Relaxed point defects in La2Mo2O9 (P1)

Each is one defect in a periodic cell, named by the atoms that it adds and removes. Nearby atoms may have rearranged, and its site needn't be the most stable one. Unless it was free, the lattice is the bulk crystal's, which may come from another functional.

One interstitial N atom (La8Mo8NO36, charge -3), loosely relaxed in r2SCAN:
53
Lattice="-0.2969 -7.0054 -7.063 6.8238 -7.2536 0.1261 -7.2722 -7.1497 0.3874" pbc="T T T"
O 1.958 -9.495 -6.184
O 3.025 -12.394 -5.767
O 1.899 -16.694 -5.735
O 4.214 -15.255 -5.686
O -3.967 -12.303 -5.577
O 5.692 -11.986 -5.484
O -2.936 -15.314 -5.429
O -1.352 -11.791 -5.432
O 0.681 -6.496 -5.213
O 0.536 -13.45 -4.719
La 0.824 -10.953 -4.666
Mo 4.216 -12.05 -4.5
La -6.102 -11.156 -4.408
Mo -2.733 -11.963 -4.321
O -0.222 -8.769 -4.302
N -0.355 -16.07 -4.139
O 3.42 -10.595 -3.893
O -3.65 -10.621 -3.567
Mo 0.906 -7.382 -3.629
Mo 0.564 -14.762 -3.454
O -2.74 -6.072 -3.408
O -2.689 -13.38 -3.295
O 2.286 -8.431 -3.341
O 1.873 -5.823 -3.16
O -4.601 -7.986 -3.113
O 5.847 -11.096 -3.031
O -1.163 -10.99 -2.996
La 4.699 -8.662 -3.02
La -2.273 -8.63 -2.867
O 1.233 -11.682 -2.386
O -0.256 -7.15 -2.262
O -0.413 -14.338 -1.985
O -5.862 -10.63 -1.95
Mo -0.146 -3.827 -1.466
Mo -0.258 -11.233 -1.279
La 3.108 -5.237 -1.257
O 4.295 -7.415 -1.088
O 3.492 -9.964 -0.999
La -3.846 -5.379 -1.05
O -1.507 -5 -0.911
O -3.343 -9.94 -0.816
O -0.373 -9.544 -0.823
O -2.598 -7.448 -0.844
O -0.551 -2.237 -0.827
O -1.683 -12.184 -0.711
O 1.889 -7.467 -0.213
O -5.058 -7.384 -0.16
O 0.906 -4.846 -0.235
La 6.471 -7.102 0.031
O 0.757 -11.971 0.094
Mo 3.167 -8.689 0.237
La -0.461 -6.963 0.199
Mo -3.842 -8.654 0.354

One interstitial N atom (La8Mo8NO36, charge -1), loosely relaxed in r2SCAN:
53
Lattice="-0.2969 -7.0054 -7.063 6.8238 -7.2536 0.1261 -7.2722 -7.1497 0.3874" pbc="T T T"
Mo 2.943 -15.651 -6.687
Mo -4.103 -15.671 -6.622
O 1.955 -9.385 -6.034
O 3.093 -12.334 -5.656
O -2.507 -8.107 -5.664
O 1.778 -16.414 -5.55
O -3.931 -12.363 -5.54
O -2.824 -15.357 -5.403
O 5.743 -12.129 -5.31
O -1.28 -12.139 -5.223
O 0.869 -6.564 -5.137
O 0.723 -13.704 -4.66
La -6.023 -11.15 -4.721
La 0.932 -11.142 -4.745
Mo 4.261 -12.016 -4.305
Mo -2.748 -12.057 -4.216
O -0.109 -8.896 -4.105
O -0.425 -16.258 -3.918
O 3.281 -10.554 -3.852
O -3.61 -10.577 -3.658
Mo 0.863 -7.471 -3.605
Mo 0.617 -14.913 -3.377
O 3.96 -13.368 -3.202
O -2.818 -13.393 -3.084
O 2.393 -8.092 -3.065
O 1.892 -5.409 -3.128
O -1.229 -11.058 -2.907
O 5.499 -11.121 -2.885
La 4.678 -8.795 -2.874
O -4.65 -8.126 -2.886
La -2.292 -8.714 -2.785
N 1.309 -4.288 -2.584
O 1.213 -11.723 -2.364
O -0.191 -6.901 -2.289
O -0.315 -14.263 -2.033
Mo -0.138 -4.031 -1.462
Mo -0.248 -11.243 -1.295
O -0.222 -2.288 -1.066
La -3.826 -5.41 -1.008
La 3.222 -5.359 -1.049
O -0.338 -9.527 -0.869
O 4.45 -7.497 -0.912
O 3.488 -9.985 -0.777
O -2.546 -7.504 -0.817
O -3.417 -9.987 -0.73
O -1.491 -5.03 -0.716
O -1.594 -12.229 -0.586
O 2.019 -7.385 -0.178
O -5.002 -7.377 -0.116
O 0.925 -4.853 -0.046
O 0.819 -11.957 0.133
La 6.596 -7.181 0.079
La -0.432 -7.046 0.221

One interstitial N atom (La8Mo8NO36, charge +1, atomic moments summing to 1.5 μB), loosely relaxed in r2SCAN:
53
Lattice="-0.2969 -7.0054 -7.063 6.8238 -7.2536 0.1261 -7.2722 -7.1497 0.3874" pbc="T T T"
Mo -4.117 -15.685 -6.535
O 1.927 -9.302 -5.904
O 1.703 -16.508 -5.702
O 3.1 -12.439 -5.73
O -3.951 -12.358 -5.546
N -2.796 -8.412 -5.487
O 5.77 -12.182 -5.403
O -2.813 -15.353 -5.342
O -1.809 -7.723 -5.278
O -1.295 -12.231 -5.216
O 0.94 -6.548 -4.952
O 0.795 -13.762 -4.752
La 0.954 -11.243 -4.792
La -6.094 -11.179 -4.624
Mo 4.281 -12.081 -4.411
Mo -2.785 -12.082 -4.214
O -0.39 -16.245 -3.987
O -0.063 -9.135 -4.033
O 3.402 -10.587 -3.928
O -3.69 -10.634 -3.633
Mo 0.83 -7.672 -3.583
Mo 0.638 -14.907 -3.419
O 3.98 -13.325 -3.199
O -3.023 -13.369 -3.026
O 5.736 -11.136 -3.034
La 4.723 -8.801 -2.97
O 2.417 -8.06 -2.974
O -1.329 -11.141 -2.898
O -4.654 -8.134 -2.874
La -2.31 -8.844 -2.631
O 1.383 -4.529 -2.625
O 1.158 -11.803 -2.414
O -0.199 -7.021 -2.309
O -0.39 -14.282 -2.123
Mo -0.097 -4.066 -1.552
Mo -0.286 -11.325 -1.323
O 3.212 -10.064 -1.06
La -3.865 -5.44 -1.053
La 3.182 -5.378 -1.146
O -0.21 -2.352 -1.133
O -0.407 -9.615 -0.884
O -2.582 -7.538 -0.766
O -1.476 -5 -0.823
O 4.402 -7.678 -0.68
O -1.637 -12.337 -0.638
O -3.489 -10.037 -0.616
O 1.801 -7.476 -0.419
O -5 -7.393 -0.091
O 0.972 -4.794 -0.132
O 0.782 -12.036 0.105
Mo 2.959 -8.737 0.068
La -0.538 -7.08 0.235
La -0.497 -14.239 0.401

One interstitial N atom (La8Mo8NO36, charge +3), loosely relaxed in r2SCAN:
53
Lattice="-0.2969 -7.0054 -7.063 6.8238 -7.2536 0.1261 -7.2722 -7.1497 0.3874" pbc="T T T"
N 3.727 -15.291 -6.684
La -0.812 -13.878 -6.728
La -7.432 -14.094 -6.588
Mo -3.978 -15.713 -6.493
O 2.069 -9.385 -5.902
O 1.632 -16.653 -5.742
O 3.109 -12.502 -5.706
O -2.457 -8.053 -5.75
O -3.946 -12.38 -5.509
O 5.809 -12.322 -5.377
O -2.715 -15.375 -5.239
O -1.313 -12.09 -5.088
O 1.14 -6.476 -4.803
O 0.721 -13.685 -4.717
La 0.955 -11.175 -4.749
La -6.185 -11.138 -4.464
Mo 4.296 -12.17 -4.421
O -0.23 -8.892 -4.329
Mo -2.86 -12.023 -4.185
O -0.258 -16.132 -3.877
O 3.423 -10.703 -3.866
O -3.689 -10.538 -3.629
Mo 0.818 -7.681 -3.558
O -2.715 -6.194 -3.352
Mo 0.598 -14.702 -3.263
La 4.712 -8.801 -3.108
O 5.824 -11.096 -3.05
O -3.125 -13.276 -2.941
O 2.274 -8.4 -2.879
O -1.204 -10.92 -2.761
La -2.376 -8.699 -2.733
O -4.674 -7.882 -2.713
O 1.423 -4.409 -2.51
O 1.077 -12.257 -2.436
O -0.195 -7.058 -2.276
O -0.577 -14.304 -1.98
Mo -0.11 -3.98 -1.498
Mo -0.214 -11.52 -1.326
O 3.257 -10.178 -1.151
La 3.158 -5.224 -1.079
La -3.805 -5.547 -1.049
O -0.247 -2.299 -1.03
O 0.267 -9.689 -0.906
O -1.477 -4.96 -0.82
O -2.477 -7.56 -0.703
O -1.577 -12.345 -0.569
O -3.323 -10.023 -0.614
O 4.546 -7.625 -0.582
O 1.814 -7.402 -0.428
Mo 2.049 -9.172 -0.325
O 0.94 -4.74 -0.053
O -4.886 -7.425 0.026
O 0.868 -12.078 0.149

One interstitial N atom (La8Mo8NO36, charge -2, atomic moments summing to 0.8 μB), loosely relaxed in r2SCAN:
53
Lattice="-0.2969 -7.0054 -7.063 6.8238 -7.2536 0.1261 -7.2722 -7.1497 0.3874" pbc="T T T"
Mo 2.826 -15.633 -6.784
O 1.989 -9.468 -6.166
O 2.99 -12.405 -5.78
O 1.778 -16.529 -5.66
O 4.173 -15.214 -5.648
O -3.92 -12.284 -5.596
O -2.901 -15.278 -5.452
O -1.301 -11.887 -5.457
O 5.689 -12.025 -5.449
O 0.745 -6.507 -5.244
O 0.499 -13.654 -4.701
La 0.823 -10.941 -4.684
Mo 4.18 -12.063 -4.518
La -6.041 -11.225 -4.473
Mo -2.686 -11.98 -4.32
O -0.231 -8.759 -4.35
N -0.451 -16.29 -4.025
O 3.38 -10.622 -3.881
O -3.634 -10.64 -3.592
Mo 0.891 -7.386 -3.647
Mo 0.551 -14.903 -3.418
O -2.709 -13.376 -3.267
O 4.058 -13.324 -3.291
O 2.238 -8.462 -3.316
O -4.617 -8.024 -3.061
O 1.835 -5.822 -3.136
O -1.153 -10.997 -3.041
O 5.85 -10.922 -3.013
La 4.6 -8.684 -2.989
La -2.261 -8.646 -2.889
O 1.223 -11.715 -2.412
O -0.301 -7.148 -2.315
O -0.376 -14.398 -1.983
O -5.861 -10.565 -1.98
Mo -0.063 -3.757 -1.401
Mo -0.235 -11.23 -1.297
La 3.148 -5.231 -1.281
O 4.304 -7.408 -1.062
La -3.837 -5.368 -1.076
O -1.47 -4.939 -1.036
O 3.449 -9.944 -0.904
O -0.366 -9.532 -0.884
O -2.583 -7.421 -0.871
O -3.328 -9.926 -0.818
O -1.649 -12.195 -0.74
O -0.493 -2.219 -0.686
O 1.887 -7.401 -0.272
O -5.035 -7.364 -0.171
O 0.945 -4.794 -0.209
O 0.779 -11.924 0.096
La 6.475 -7.101 0.065
La -0.473 -6.946 0.117
Mo -3.825 -8.637 0.351

One interstitial N atom (La8Mo8NO36, atomic moments summing to 0.7 μB), loosely relaxed in r2SCAN:
53
Lattice="-0.2969 -7.0054 -7.063 6.8238 -7.2536 0.1261 -7.2722 -7.1497 0.3874" pbc="T T T"
Mo -4.104 -15.694 -6.609
O 1.992 -9.326 -5.922
O 1.655 -16.502 -5.665
O 3.106 -12.403 -5.736
O -3.945 -12.362 -5.56
O -2.749 -15.356 -5.467
O 5.778 -12.129 -5.394
N -2.859 -8.374 -5.367
O -1.817 -7.615 -5.309
O -1.288 -12.233 -5.232
O 0.96 -6.54 -4.954
La 0.969 -11.258 -4.811
O 0.757 -13.768 -4.724
La -6.075 -11.17 -4.636
Mo 4.279 -12.076 -4.407
Mo -2.773 -12.101 -4.222
O 0.003 -9.159 -4.052
O -0.446 -16.271 -3.947
O 3.396 -10.588 -3.907
O -3.718 -10.701 -3.593
Mo 0.852 -7.673 -3.596
Mo 0.591 -14.927 -3.406
O 3.93 -13.311 -3.193
O -2.983 -13.41 -3.06
O 5.705 -11.166 -3.001
O -1.321 -11.122 -2.927
La 4.717 -8.844 -2.852
O -4.717 -8.175 -2.857
O 2.43 -8.024 -2.939
La -2.347 -8.769 -2.845
O 1.356 -4.575 -2.631
O 1.157 -11.792 -2.411
O -0.206 -7.044 -2.334
O -0.418 -14.293 -2.098
Mo -0.097 -4.094 -1.534
Mo -0.297 -11.299 -1.339
La 3.179 -5.42 -1.16
O -0.222 -2.371 -1.139
O 3.35 -10.068 -0.964
La -3.87 -5.431 -1.038
O -0.378 -9.595 -0.895
O -2.594 -7.54 -0.863
O -1.454 -5.055 -0.809
O -3.506 -10.045 -0.683
O 4.418 -7.644 -0.693
O -1.652 -12.299 -0.646
O 1.855 -7.422 -0.331
O -5.01 -7.392 -0.101
O 0.994 -4.769 -0.129
O 0.764 -12.017 0.101
Mo 3.009 -8.722 0.173
La -0.555 -7.151 0.22
La -0.546 -14.214 0.437

One interstitial N atom (La8Mo8NO36, charge +2, atomic moments summing to 0.8 μB), loosely relaxed in r2SCAN:
53
Lattice="-0.2969 -7.0054 -7.063 6.8238 -7.2536 0.1261 -7.2722 -7.1497 0.3874" pbc="T T T"
La -0.819 -13.933 -6.767
N 3.744 -15.289 -6.62
La -0.701 -21.292 -6.528
Mo -4.007 -15.727 -6.505
O 2.071 -9.427 -5.905
O 3.076 -12.501 -5.693
O -2.36 -7.933 -5.691
O 1.667 -16.633 -5.633
O -3.941 -12.404 -5.479
O 5.778 -12.29 -5.391
O -2.731 -15.387 -5.264
O -1.306 -12.123 -5.105
O 1.069 -6.497 -4.859
O 0.713 -13.713 -4.705
La 0.942 -11.197 -4.723
La -6.185 -11.195 -4.475
Mo 4.279 -12.174 -4.417
O -0.194 -8.957 -4.319
Mo -2.834 -12.027 -4.171
O -0.308 -16.185 -3.884
O 3.431 -10.687 -3.895
O -3.679 -10.543 -3.633
Mo 0.814 -7.695 -3.589
Mo 0.578 -14.767 -3.287
O -2.755 -6.172 -3.319
O 5.818 -11.143 -3.057
La 4.701 -8.833 -3.041
O 2.317 -8.322 -2.951
O -3.087 -13.276 -2.928
O -1.192 -10.91 -2.76
La -2.38 -8.682 -2.809
O -4.696 -7.927 -2.717
O 1.422 -4.475 -2.529
O 1.124 -12.12 -2.396
O -0.226 -7.092 -2.31
O -0.561 -14.281 -2.023
Mo -0.096 -4.014 -1.501
Mo -0.166 -11.381 -1.285
O 3.192 -10.207 -1.202
La 3.197 -5.263 -1.077
O -0.24 -2.312 -1.101
La -3.823 -5.533 -1.021
O 0.304 -9.649 -0.771
O -1.474 -4.974 -0.82
O -2.495 -7.578 -0.737
O -1.552 -12.254 -0.562
O -3.36 -10.027 -0.643
O 4.496 -7.635 -0.637
O 1.757 -7.359 -0.46
Mo 2.254 -9.08 -0.177
O 0.951 -4.714 -0.053
O -4.923 -7.455 0.021
O 0.874 -12.121 0.169

One interstitial Fe atom (FeLa8Mo8O36, charge +2, atomic moments summing to 3.9 μB), loosely relaxed in r2SCAN:
53
Lattice="-0.2969 -7.0054 -7.063 6.8238 -7.2536 0.1261 -7.2722 -7.1497 0.3874" pbc="T T T"
Fe -1.918 -10.377 -6.801
Mo 2.885 -15.727 -6.738
Mo -4.121 -15.705 -6.52
O 1.966 -9.325 -5.824
O -2.431 -8.441 -5.788
O 1.774 -16.503 -5.607
O 3.053 -12.479 -5.644
O -3.83 -12.247 -5.589
O 5.739 -12.298 -5.453
O -1.353 -11.528 -5.378
O -2.785 -15.399 -5.334
O 0.99 -6.506 -4.934
O 0.403 -13.605 -4.675
La 0.989 -11.177 -4.708
La -6.143 -11.167 -4.65
Mo 4.301 -12.168 -4.389
Mo -2.775 -11.891 -4.174
O -0.17 -8.962 -4.067
O -0.343 -16.22 -3.939
O 3.42 -10.73 -3.735
O -3.795 -10.568 -3.583
Mo 0.84 -7.6 -3.56
Mo 0.544 -14.801 -3.353
O -2.655 -6.241 -3.377
O -2.955 -13.303 -3.137
O 5.876 -11.231 -3.122
La 4.676 -8.764 -3.037
O -1.341 -11.096 -2.887
O 2.39 -8.107 -2.939
O -4.658 -7.844 -2.904
La -2.355 -8.783 -2.689
O 1.519 -4.57 -2.654
O 1.109 -11.863 -2.383
O -0.082 -6.865 -2.238
O -0.459 -14.347 -1.987
Mo 0.01 -4.227 -1.651
Mo -0.287 -11.309 -1.255
La -3.925 -5.551 -1.073
La 3.223 -5.49 -1.12
O -0.238 -2.518 -1.01
O -0.402 -9.572 -0.881
O 4.433 -7.63 -0.944
O -1.517 -5.048 -0.9
O 3.546 -10.171 -0.747
O -2.578 -7.554 -0.75
O -1.629 -12.305 -0.602
O -3.528 -10.028 -0.619
O 1.99 -7.451 -0.169
O 0.954 -4.926 -0.173
O -5.047 -7.432 -0.034
O 0.794 -11.969 0.138
La 6.605 -7.253 0.108
La -0.47 -7.165 0.222

One interstitial Fe atom (FeLa8Mo8O36, charge +4, atomic moments summing to 3.8 μB), loosely relaxed in r2SCAN:
53
Lattice="-0.2969 -7.0054 -7.063 6.8238 -7.2536 0.1261 -7.2722 -7.1497 0.3874" pbc="T T T"
La 6.263 -14.363 -6.922
Mo 2.988 -15.736 -6.529
Mo -4.152 -15.503 -6.519
O 1.944 -9.33 -6.001
O 3 -12.387 -5.698
O -2.349 -8.164 -5.578
O 5.695 -12.347 -5.495
O -3.915 -12.007 -5.52
O -2.945 -15.192 -5.275
O -1.298 -12.557 -5.308
O 1.883 -16.146 -5.092
La 0.832 -11.187 -4.905
O 1.118 -6.399 -4.891
La -6.174 -11.145 -4.785
O 0.875 -13.673 -4.648
Mo 4.238 -12.123 -4.452
O -0.528 -16.146 -4.27
Mo -2.624 -12.054 -4.256
O 0.053 -8.898 -4.182
O 3.528 -10.601 -3.849
Mo 0.699 -15.027 -3.6
O -3.798 -10.465 -3.565
Mo 0.975 -7.523 -3.556
O -1.393 -10.938 -3.313
O 3.916 -13.355 -3.216
O -0.844 -4.021 -3.234
O -3.004 -13.302 -3.105
La 4.768 -8.685 -3.076
La -2.176 -8.528 -3.091
O 2.492 -7.95 -2.813
O -4.699 -8.281 -2.565
O 1.043 -11.764 -2.51
O -0.124 -6.848 -2.326
O -0.301 -14.515 -2.226
O -5.673 -11.519 -2.219
Fe -4.689 -10.049 -2.136
Mo -0.221 -4.193 -1.499
Mo -0.284 -11.274 -1.363
O -0.542 -9.534 -1.149
La 3.192 -5.72 -1.071
La -3.929 -5.379 -1.055
O -0.233 -2.508 -1.022
O -1.625 -12.334 -0.905
O -2.637 -7.684 -0.808
O 4.467 -7.724 -0.826
O -1.603 -5.033 -0.815
O -3.758 -10.119 -0.629
O 3.308 -10.189 -0.401
O 0.919 -5.016 -0.253
O 2.01 -7.582 -0.099
O 0.747 -11.744 0.061
O -5.036 -7.192 0.11
La -0.451 -7.292 0.169

One interstitial Fe atom (FeLa8Mo8O36, atomic moments summing to 2 μB), loosely relaxed in r2SCAN:
53
Lattice="-0.2969 -7.0054 -7.063 6.8238 -7.2536 0.1261 -7.2722 -7.1497 0.3874" pbc="T T T"
Fe -1.932 -10.256 -6.813
Mo 2.906 -15.72 -6.7
Mo -4.105 -15.698 -6.566
O 1.979 -9.312 -5.871
O 3.135 -12.414 -5.666
O -2.425 -8.419 -5.686
O 1.77 -16.469 -5.563
O -3.909 -12.228 -5.572
O -2.763 -15.411 -5.386
O 5.781 -12.293 -5.402
O -1.366 -11.601 -5.379
O 0.953 -6.568 -4.968
La 1.042 -11.225 -4.81
O 0.436 -13.645 -4.687
La -6.076 -11.197 -4.628
Mo 4.343 -12.093 -4.336
Mo -2.746 -11.919 -4.186
O -0.092 -9.063 -4.076
O -0.358 -16.254 -3.908
O 3.336 -10.654 -3.796
O -3.79 -10.578 -3.577
Mo 0.843 -7.642 -3.573
Mo 0.557 -14.839 -3.363
O -2.74 -6.193 -3.37
O -2.855 -13.369 -3.189
O 5.714 -11.144 -3.095
La 4.676 -8.821 -2.979
O 2.416 -8.016 -2.912
O -4.652 -7.917 -2.918
O -1.38 -11.081 -2.849
La -2.345 -8.78 -2.738
O 1.443 -4.729 -2.705
O 1.098 -11.853 -2.397
O -0.196 -7.009 -2.294
O -0.423 -14.351 -1.992
Mo -0.012 -4.141 -1.598
Mo -0.287 -11.307 -1.261
La 3.182 -5.496 -1.134
La -3.885 -5.503 -1.05
O -0.381 -9.576 -0.872
O 4.446 -7.636 -0.911
O -0.233 -2.42 -0.941
O 3.501 -10.165 -0.757
O -2.589 -7.561 -0.791
O -1.512 -5.092 -0.826
O -3.535 -10.03 -0.666
O -1.633 -12.31 -0.592
O 1.995 -7.447 -0.179
O -5.035 -7.414 -0.055
O 1.03 -4.911 -0.113
O 0.782 -11.989 0.136
La 6.596 -7.21 0.112
La -0.469 -7.065 0.193

One interstitial Fe atom (FeLa8Mo8O36, charge +1, atomic moments summing to 2.9 μB), loosely relaxed in r2SCAN:
53
Lattice="-0.2969 -7.0054 -7.063 6.8238 -7.2536 0.1261 -7.2722 -7.1497 0.3874" pbc="T T T"
Fe -1.904 -10.224 -6.871
Mo 2.912 -15.753 -6.731
Mo -4.121 -15.718 -6.547
O 1.958 -9.338 -5.855
O 3.065 -12.472 -5.661
O -2.414 -8.46 -5.721
O 1.785 -16.541 -5.617
O -3.905 -12.284 -5.564
O -2.787 -15.424 -5.361
O 5.743 -12.255 -5.409
O -1.38 -11.565 -5.392
O 0.951 -6.519 -4.944
O 0.422 -13.623 -4.682
La 0.967 -11.191 -4.744
La -6.104 -11.175 -4.619
Mo 4.28 -12.133 -4.385
Mo -2.76 -11.916 -4.22
O -0.116 -9 -4.047
O -0.35 -16.23 -3.93
O 3.386 -10.679 -3.786
O -3.772 -10.585 -3.588
Mo 0.841 -7.597 -3.553
Mo 0.549 -14.814 -3.354
O -2.704 -6.195 -3.359
O -2.851 -13.341 -3.182
O 5.8 -11.193 -3.047
La 4.687 -8.781 -2.999
O -1.332 -11.084 -2.869
O 2.42 -8.008 -2.928
O -4.655 -7.889 -2.926
La -2.347 -8.787 -2.72
O 1.481 -4.592 -2.649
O 1.116 -11.857 -2.385
O -0.134 -6.907 -2.252
O -0.431 -14.338 -1.982
Mo -0.049 -4.2 -1.593
Mo -0.292 -11.309 -1.259
La 3.192 -5.504 -1.146
La -3.91 -5.525 -1.043
O -0.189 -2.446 -0.991
O -0.389 -9.575 -0.866
O 4.456 -7.632 -0.928
O 3.539 -10.173 -0.812
O -2.585 -7.571 -0.772
O -1.518 -5.089 -0.808
O -1.64 -12.303 -0.593
O -3.534 -10.042 -0.648
O 2.002 -7.465 -0.185
O 0.973 -4.923 -0.152
O -5.045 -7.432 -0.044
O 0.781 -11.991 0.143
La 6.609 -7.228 0.112
La -0.461 -7.16 0.207

One interstitial Fe atom (FeLa8Mo8O36, charge +3, atomic moments summing to 4.8 μB), loosely relaxed in r2SCAN:
53
Lattice="-0.2969 -7.0054 -7.063 6.8238 -7.2536 0.1261 -7.2722 -7.1497 0.3874" pbc="T T T"
La -0.473 -7.22 -7.05
Mo 2.821 -15.718 -6.804
Mo -4.149 -15.658 -6.488
Fe -2.317 -10.745 -6.529
O -2.269 -8.932 -6.013
O 1.835 -9.255 -5.888
O 3.046 -12.488 -5.67
O -3.697 -11.842 -5.677
O 5.76 -12.412 -5.521
O 1.947 -16.125 -5.305
O -1.279 -11.87 -5.339
O -2.88 -15.378 -5.243
O 1.101 -6.459 -4.884
O 0.563 -13.634 -4.673
La -6.033 -11.131 -4.654
La 1.009 -11.147 -4.737
Mo 4.348 -12.232 -4.441
O -0.231 -8.853 -4.06
O -0.37 -16.275 -4.013
Mo -2.665 -11.88 -3.98
O 3.473 -10.784 -3.764
O -3.786 -10.597 -3.473
Mo 0.853 -7.553 -3.526
O -2.636 -6.325 -3.45
Mo 0.609 -14.887 -3.419
O 5.908 -11.336 -3.198
O -3.075 -13.322 -3.085
La 4.687 -8.783 -3.109
O -1.348 -11.074 -2.981
O 2.363 -8.219 -2.964
O -4.663 -7.833 -2.746
La -2.38 -8.776 -2.635
O 1.563 -4.495 -2.645
O 1.043 -11.84 -2.397
O -0.019 -6.748 -2.199
O -0.48 -14.406 -2.115
Mo 0.04 -4.154 -1.724
O -0.12 -2.453 -1.295
Mo -0.204 -11.295 -1.153
La -3.957 -5.615 -1.209
La 3.206 -5.446 -1.057
O -0.465 -9.552 -0.938
O -1.607 -4.868 -0.913
O 4.405 -7.615 -0.782
O -1.566 -12.318 -0.684
O 3.133 -10.177 -0.732
O -2.586 -7.513 -0.692
O -3.515 -10.005 -0.547
O 1.916 -7.476 -0.275
O 0.889 -4.862 -0.188
O -5.054 -7.347 -0.012
O 0.886 -11.824 0.18
La -0.469 -7.04 0.25

One interstitial Zn atom (La8Mo8O36Zn, charge +2), loosely relaxed in r2SCAN:
53
Lattice="-0.2969 -7.0054 -7.063 6.8238 -7.2536 0.1261 -7.2722 -7.1497 0.3874" pbc="T T T"
Mo 2.943 -15.829 -6.603
Mo -4.077 -15.711 -6.56
O 2.048 -9.41 -5.896
O 3.023 -12.451 -5.686
O -3.965 -12.292 -5.556
O -2.516 -8.253 -5.563
O 1.747 -16.51 -5.457
O -2.761 -15.345 -5.418
O 5.682 -12.406 -5.439
O -1.289 -12.322 -5.294
O 1.063 -6.531 -4.978
La 0.903 -11.261 -4.769
La -6.222 -11.234 -4.809
O 0.766 -13.785 -4.682
Mo 4.223 -12.189 -4.396
Mo -2.739 -12.074 -4.27
O 0.005 -8.991 -4.133
O -0.511 -16.268 -4.017
O 3.39 -10.71 -3.801
O -3.582 -10.55 -3.654
Mo 0.947 -7.593 -3.586
Mo 0.568 -14.988 -3.439
O -2.901 -6.22 -3.345
O -2.97 -13.352 -3.107
O 5.786 -11.314 -3.089
O -1.203 -11.103 -3.045
La -2.191 -8.654 -2.956
O 2.484 -7.988 -2.863
La 4.712 -8.928 -2.849
O -4.737 -8.312 -2.79
O 1.472 -4.526 -2.712
O 1.188 -11.831 -2.411
O -0.108 -6.904 -2.336
O -0.378 -14.372 -2.104
Zn -4.79 -10.102 -2.108
Mo -0.152 -4.236 -1.547
Mo -0.304 -11.34 -1.381
La 3.217 -5.723 -1.109
O -0.209 -2.514 -1.148
La -3.901 -5.472 -1.012
O -0.379 -9.631 -0.919
O 4.518 -7.7 -0.853
O -2.559 -7.631 -0.868
O -1.508 -5.103 -0.812
O -1.65 -12.337 -0.726
O 3.484 -10.154 -0.7
O -3.537 -10.134 -0.669
O 0.982 -4.948 -0.23
O 2.04 -7.566 -0.128
O -5.002 -7.459 -0.039
O 0.735 -12.082 0.084
La 6.63 -7.249 0.074
La -0.482 -7.26 0.207

One interstitial Zn atom (La8Mo8O36Zn), loosely relaxed in r2SCAN:
53
Lattice="-0.2969 -7.0054 -7.063 6.8238 -7.2536 0.1261 -7.2722 -7.1497 0.3874" pbc="T T T"
Mo 2.985 -15.768 -6.588
Mo -4.215 -15.729 -6.611
La -0.665 -14.337 -6.649
O 1.918 -9.606 -6.115
O 3.015 -12.464 -5.675
O -2.377 -8.152 -5.659
O 5.631 -12.078 -5.588
O -4.072 -12.248 -5.532
O -1.395 -12.219 -5.37
O -3.07 -15.433 -5.283
O 1.848 -16.188 -5.244
O 0.794 -6.375 -4.949
O 0.728 -13.723 -4.757
La 0.83 -11.319 -4.775
La 0.494 -18.228 -4.619
O -0.619 -15.973 -4.426
Mo 4.25 -12.058 -4.443
Mo -2.814 -11.977 -4.304
O 0.025 -8.939 -4.148
O 3.371 -10.623 -3.807
O -3.588 -10.452 -3.664
Mo 0.869 -7.492 -3.584
Mo 0.739 -15.011 -3.432
O -2.586 -6.094 -3.385
O 5.891 -11.079 -3.151
La 4.788 -8.715 -3.195
O -2.968 -13.266 -3.125
O -1.198 -11.066 -3.055
O 2.475 -7.866 -3.017
La -2.199 -8.635 -2.768
O -4.452 -7.654 -2.753
O 1.47 -4.65 -2.677
O 1.172 -11.813 -2.402
Zn -5.069 -9.882 -2.315
O -0.157 -7.021 -2.214
O -0.349 -14.659 -2.064
Mo -0.155 -4.217 -1.538
Mo -0.319 -11.342 -1.368
La 3.127 -5.683 -1.157
La -3.942 -5.538 -1.036
O -1.584 -5.047 -0.959
O -3.664 -10.001 -0.919
O -0.48 -9.635 -0.878
O 4.44 -7.736 -0.945
O -0.183 -2.582 -0.922
O -1.665 -12.401 -0.81
O -2.571 -7.601 -0.675
O 3.347 -10.259 -0.426
O 2.008 -7.601 -0.229
O 0.91 -5.049 -0.213
O -5.111 -7.427 0.046
O 0.715 -12.004 0.079
La 6.507 -7.263 0.076

One interstitial Zn atom (La8Mo8O36Zn, charge +1, atomic moments summing to 0.8 μB), loosely relaxed in r2SCAN:
53
Lattice="-0.2969 -7.0054 -7.063 6.8238 -7.2536 0.1261 -7.2722 -7.1497 0.3874" pbc="T T T"
La -0.696 -14.229 -6.783
Mo -4.164 -15.697 -6.566
Mo 2.965 -15.742 -6.574
O 1.938 -9.515 -6.042
O 2.999 -12.431 -5.689
O -2.424 -8.141 -5.617
O -4.055 -12.247 -5.535
O 5.647 -12.241 -5.512
O -1.378 -12.226 -5.353
O -3.017 -15.317 -5.271
O 1.778 -16.164 -5.244
O 0.931 -6.416 -4.983
O 0.738 -13.698 -4.758
La 0.839 -11.277 -4.774
La 0.526 -18.314 -4.683
O -0.652 -16.087 -4.362
Mo 4.219 -12.106 -4.425
Mo -2.803 -11.983 -4.297
O 0.001 -8.945 -4.15
O 3.4 -10.627 -3.828
O -3.589 -10.45 -3.681
Mo 0.668 -15.061 -3.571
Mo 0.896 -7.516 -3.616
O -2.805 -6.121 -3.34
O -2.995 -13.251 -3.104
O 5.862 -11.155 -3.144
O -1.216 -11.059 -3.056
La 4.75 -8.703 -3.133
O 2.465 -7.899 -2.967
La -2.182 -8.606 -2.852
O -4.599 -8.097 -2.708
O 1.494 -4.443 -2.7
O 1.169 -11.796 -2.402
O -0.14 -6.897 -2.309
Zn -4.863 -9.938 -2.161
O -0.392 -14.652 -2.143
Mo -0.185 -4.187 -1.556
Mo -0.324 -11.312 -1.387
La 3.158 -5.671 -1.136
La -3.944 -5.505 -1.021
O -0.206 -2.531 -1.002
O -0.448 -9.6 -0.92
O 4.429 -7.726 -0.906
O -1.579 -5.041 -0.908
O -1.651 -12.384 -0.797
O -3.54 -10.072 -0.746
O -2.57 -7.596 -0.739
O 3.335 -10.24 -0.394
O 0.919 -5.013 -0.258
O 1.998 -7.563 -0.219
O -5.079 -7.43 0.001
La 6.541 -7.258 0.026
O 0.708 -12.001 0.083
